Relaxed structures from a DFT study of interstitial F in amorphous In-Zn oxide (In:Zn = 1:2)

They can include metastable forms and reference structures, such as a clean host or a free molecule. Learned potentials proposed many of the starting structures, and made any amorphous part.

A periodic cell (FIn24O84Zn48, charge -1), relaxed in r2SCAN:
157
Lattice="12.4766 0 0 0 12.4766 0 0 0 12.4766" pbc="T T T"
O 9.547 9.133 0.103
O 8.69 0.56 0.209
O 2.709 9.819 0.235
O 11.237 11.475 0.233
In 0.788 10.603 0.537
In 6.569 12.453 0.604
O 11.957 6.413 0.745
In 7.323 9.187 0.789
O 9.234 6.503 0.91
Zn 10.522 5.12 1.073
O 11.788 1.944 1.172
Zn 9.266 2.253 1.225
O 5.202 9.295 1.24
O 1.637 4.372 1.28
In 7.391 5.649 1.315
Zn 10.765 7.98 1.329
O 4.482 12.209 1.339
O 4.465 3.036 1.632
O 0.092 8.949 1.622
In 9.646 11.644 1.579
In 3.565 5.042 1.699
O 2.923 7.095 1.725
Zn 3.711 10.473 1.814
Zn 0.929 7.097 1.867
O 8.039 3.72 2.032
O 5.481 5.839 1.997
O 7.75 10.905 1.977
In 0.116 3.526 2.266
O 0.933 11.724 2.438
O 6.671 1.076 2.582
Zn 6.206 3.01 2.581
In 4.959 7.752 2.603
O 9.799 1.029 2.696
O 7.176 8.145 2.761
O 10.917 4.554 2.905
In 11.91 0.577 3.051
Zn 3.123 2.39 3.103
Zn 5.181 0.039 3.264
O 10.639 7.918 3.307
O 10.758 11.055 3.346
O 1.118 2.085 3.359
Zn 12.018 9.526 3.431
O 3.196 9.954 3.624
Zn 8.959 4.094 3.715
O 3.201 4.283 3.738
Zn 7.206 9.985 3.656
Zn 8.145 1.046 3.795
O 0.919 6.832 3.797
Zn 8.766 7.637 3.827
Zn 2.128 11.679 3.941
O 3.549 0.715 4.038
O 6.328 4.003 4.215
In 11.34 6.19 4.392
O 4.246 7.032 4.385
Zn 2.204 8.318 4.411
O 5.905 11.079 4.497
Zn 4.844 5.068 4.576
Zn 1.797 5.275 4.555
O 9.099 5.845 4.585
O 8.681 2.63 4.941
Zn 9.636 10.837 4.929
O 8.483 9.247 4.96
O 0.622 9.473 5.085
O 11.731 1.101 5.192
Zn 0.719 2.5 5.217
O 0.069 4.389 5.177
Zn 4.404 10.146 5.246
O 8.483 12.363 5.344
Zn 6.804 2.976 5.745
Zn 9.881 1.39 5.769
O 1.744 12.04 5.894
O 5.804 1.385 6.074
In 3.756 0.931 6.156
O 3.304 8.9 6.245
O 2.332 2.542 6.313
O 2.342 5.982 6.272
O 11.486 7.12 6.286
Zn 8.479 5.355 6.356
Zn 4.282 6.922 6.356
Zn 11.536 9.024 6.366
Zn 12.26 12.122 6.401
In 6.663 12.006 6.523
O 4.758 4.956 6.647
O 10.809 10.812 6.557
Zn 7.76 8.737 6.667
O 4.513 11.467 6.798
Zn 11.824 4.222 6.948
In 1.807 10.212 6.942
Zn 2.982 4.266 7.023
O 5.895 7.952 7.169
O 7.386 3.983 7.336
O 9.977 4.444 7.298
In 0.95 7.01 7.329
O 8.599 7.053 7.418
O 7.866 10.523 7.524
O 9.791 1.115 7.701
Zn 1.477 1.444 7.838
O 0.398 8.945 7.914
Zn 9.531 11.583 7.867
O 0.063 2.765 8.114
Zn 8.915 2.93 8.067
Zn 4.285 8.713 8.175
Zn 5.72 4.395 8.282
O 3.296 1.055 8.374
O 12.333 5.629 8.409
O 0.255 12.449 8.368
In 10.232 6.147 8.637
O 2.753 7.558 8.57
Zn 11.363 1.35 8.821
In 6.995 7.15 8.841
O 6.397 12.37 8.819
O 2.436 10.513 8.948
In 4.283 11.704 8.949
O 2.68 4.315 9.017
Zn 0.748 4.156 9.294
O 5.262 9.778 9.409
O 5.409 5.98 9.498
Zn 3.511 2.566 9.551
O 5.372 3.082 9.675
Zn 1.345 8.773 9.72
In 7.283 10.552 9.661
Zn 6.468 1.481 9.85
F 10.365 4.126 9.847
O 8.331 2.24 9.859
O 8.383 5.822 9.933
O 8.052 8.623 9.889
O 9.384 11.409 9.906
In 3.274 6.176 10.037
Zn 1.115 11.593 9.964
O 10.819 7.242 10.382
O 11.13 1.387 10.725
Zn 9.248 0.75 10.84
O 0.167 9.991 10.815
In 8.301 3.999 10.93
O 1.547 7.208 10.976
O 4.186 11.786 10.998
In 10.62 10.177 11.084
O 0.359 4.34 11.159
Zn 12.323 6.361 11.306
O 4.257 7.755 11.305
Zn 11.332 3.195 11.375
In 8.95 7.356 11.364
O 3.094 2.252 11.471
Zn 5.594 6.301 11.518
In 4.654 9.828 11.529
O 6.199 1.52 11.791
O 6.728 10.656 11.787
O 1.369 12.347 11.786
O 3.75 4.99 11.88
In 5.02 3.184 11.976
Zn 2.014 3.773 11.973
O 6.648 4.596 12.052
Zn 3.265 0.413 12.229
Zn 12.201 0.738 12.229
O 7.021 7.344 12.322
O 9.785 3.678 12.422
Zn 2.671 7.864 12.455

A periodic cell (FIn24O84Zn48, charge -1), relaxed in HSE06:
157
Lattice="12.4766 0 0 0 12.4766 0 0 0 12.4766" pbc="T T T"
O 9.549 9.121 0.074
O 8.679 0.567 0.214
O 2.697 9.813 0.238
O 11.221 11.476 0.26
In 0.788 10.61 0.547
In 6.562 12.445 0.607
O 11.972 6.415 0.748
In 7.315 9.177 0.776
O 9.232 6.499 0.877
Zn 10.522 5.132 1.088
O 11.791 1.957 1.175
Zn 9.26 2.265 1.221
O 5.198 9.26 1.247
O 1.658 4.339 1.292
In 7.404 5.639 1.27
Zn 10.767 7.974 1.31
O 4.492 12.184 1.347
O 4.471 3.042 1.624
O 0.086 8.965 1.617
In 9.625 11.671 1.591
In 3.573 5.035 1.698
O 2.929 7.076 1.722
Zn 3.717 10.445 1.81
O 5.494 5.832 1.916
Zn 0.933 7.118 1.878
O 8.047 3.738 2.025
O 7.748 10.893 1.955
In 0.123 3.524 2.262
O 0.898 11.741 2.446
O 6.675 1.066 2.582
Zn 6.213 3.001 2.564
In 4.993 7.711 2.594
O 9.8 1.043 2.693
O 7.196 8.142 2.734
O 10.951 4.568 2.904
In 11.891 0.591 3.056
Zn 3.118 2.41 3.115
Zn 5.178 0.034 3.266
O 10.638 7.907 3.291
O 10.71 11.074 3.348
O 1.107 2.09 3.358
Zn 11.962 9.552 3.407
O 3.16 9.988 3.623
Zn 7.198 9.973 3.638
Zn 8.909 4.104 3.735
O 3.217 4.303 3.734
Zn 8.146 1.05 3.803
O 0.935 6.879 3.812
Zn 8.769 7.636 3.826
Zn 2.111 11.716 3.942
O 3.552 0.729 4.047
O 6.359 3.969 4.21
In 11.349 6.196 4.382
O 4.432 6.992 4.397
Zn 2.091 8.435 4.414
O 5.897 11.061 4.496
Zn 4.889 5.044 4.591
Zn 1.819 5.313 4.55
O 9.113 5.846 4.592
O 8.691 2.621 4.952
O 8.462 9.24 4.961
Zn 9.613 10.835 4.952
O 0.551 9.564 5.077
O 11.733 1.093 5.189
Zn 0.721 2.51 5.213
O 0.088 4.404 5.172
Zn 4.383 10.14 5.235
O 8.463 12.364 5.356
Zn 9.881 1.373 5.779
Zn 6.808 2.954 5.758
O 1.748 12.037 5.917
O 5.799 1.364 6.088
In 3.761 0.922 6.162
O 3.25 8.886 6.196
O 2.344 2.529 6.305
O 2.356 5.982 6.277
Zn 4.282 6.917 6.342
O 11.527 7.124 6.257
Zn 8.494 5.363 6.37
Zn 11.546 9.03 6.379
Zn 12.249 12.1 6.392
In 6.646 11.99 6.523
O 10.784 10.81 6.578
O 4.763 4.934 6.653
Zn 7.752 8.739 6.679
O 4.503 11.454 6.803
Zn 11.831 4.244 6.943
Zn 2.986 4.26 7.023
In 1.828 10.224 6.963
O 5.886 7.954 7.197
O 7.393 3.978 7.335
O 9.986 4.455 7.312
In 0.966 7.007 7.322
O 8.604 7.054 7.435
O 7.848 10.532 7.531
O 9.797 1.123 7.714
Zn 1.48 1.426 7.816
O 0.428 8.939 7.898
Zn 9.515 11.591 7.885
O 0.079 2.771 8.096
Zn 8.914 2.932 8.074
Zn 4.295 8.698 8.202
Zn 5.725 4.391 8.289
O 3.298 1.048 8.375
O 12.338 5.642 8.398
O 0.256 12.447 8.366
O 2.767 7.547 8.562
In 10.232 6.127 8.653
Zn 11.384 1.363 8.82
In 7 7.141 8.845
O 6.386 12.362 8.833
O 2.684 4.319 9.021
O 2.436 10.51 8.956
In 4.282 11.707 8.954
Zn 0.749 4.165 9.283
O 5.254 9.794 9.419
O 5.419 5.984 9.501
Zn 3.514 2.564 9.554
O 5.37 3.077 9.68
Zn 1.332 8.772 9.724
In 7.266 10.545 9.665
F 10.372 4.103 9.841
Zn 6.466 1.479 9.865
O 8.323 2.249 9.874
O 8.389 5.814 9.934
O 8.033 8.621 9.88
O 9.367 11.405 9.924
In 3.284 6.177 10.029
Zn 1.105 11.586 9.969
O 10.815 7.201 10.379
O 11.136 1.381 10.728
Zn 9.251 0.758 10.845
O 0.138 9.998 10.816
In 8.315 4.005 10.931
O 1.559 7.207 10.966
O 4.161 11.767 10.994
In 10.61 10.216 11.112
O 0.368 4.325 11.152
Zn 12.338 6.354 11.31
In 8.953 7.364 11.344
O 4.264 7.767 11.286
Zn 11.334 3.191 11.382
O 3.103 2.253 11.475
Zn 5.588 6.298 11.526
In 4.647 9.83 11.529
O 6.166 1.499 11.803
O 6.711 10.647 11.791
O 1.358 12.337 11.802
O 3.759 4.993 11.869
In 5.022 3.183 11.971
Zn 2.027 3.782 11.972
O 6.659 4.575 12.034
Zn 3.267 0.411 12.224
Zn 12.19 0.729 12.245
O 7.034 7.344 12.301
O 9.789 3.689 12.418
Zn 2.697 7.856 12.452
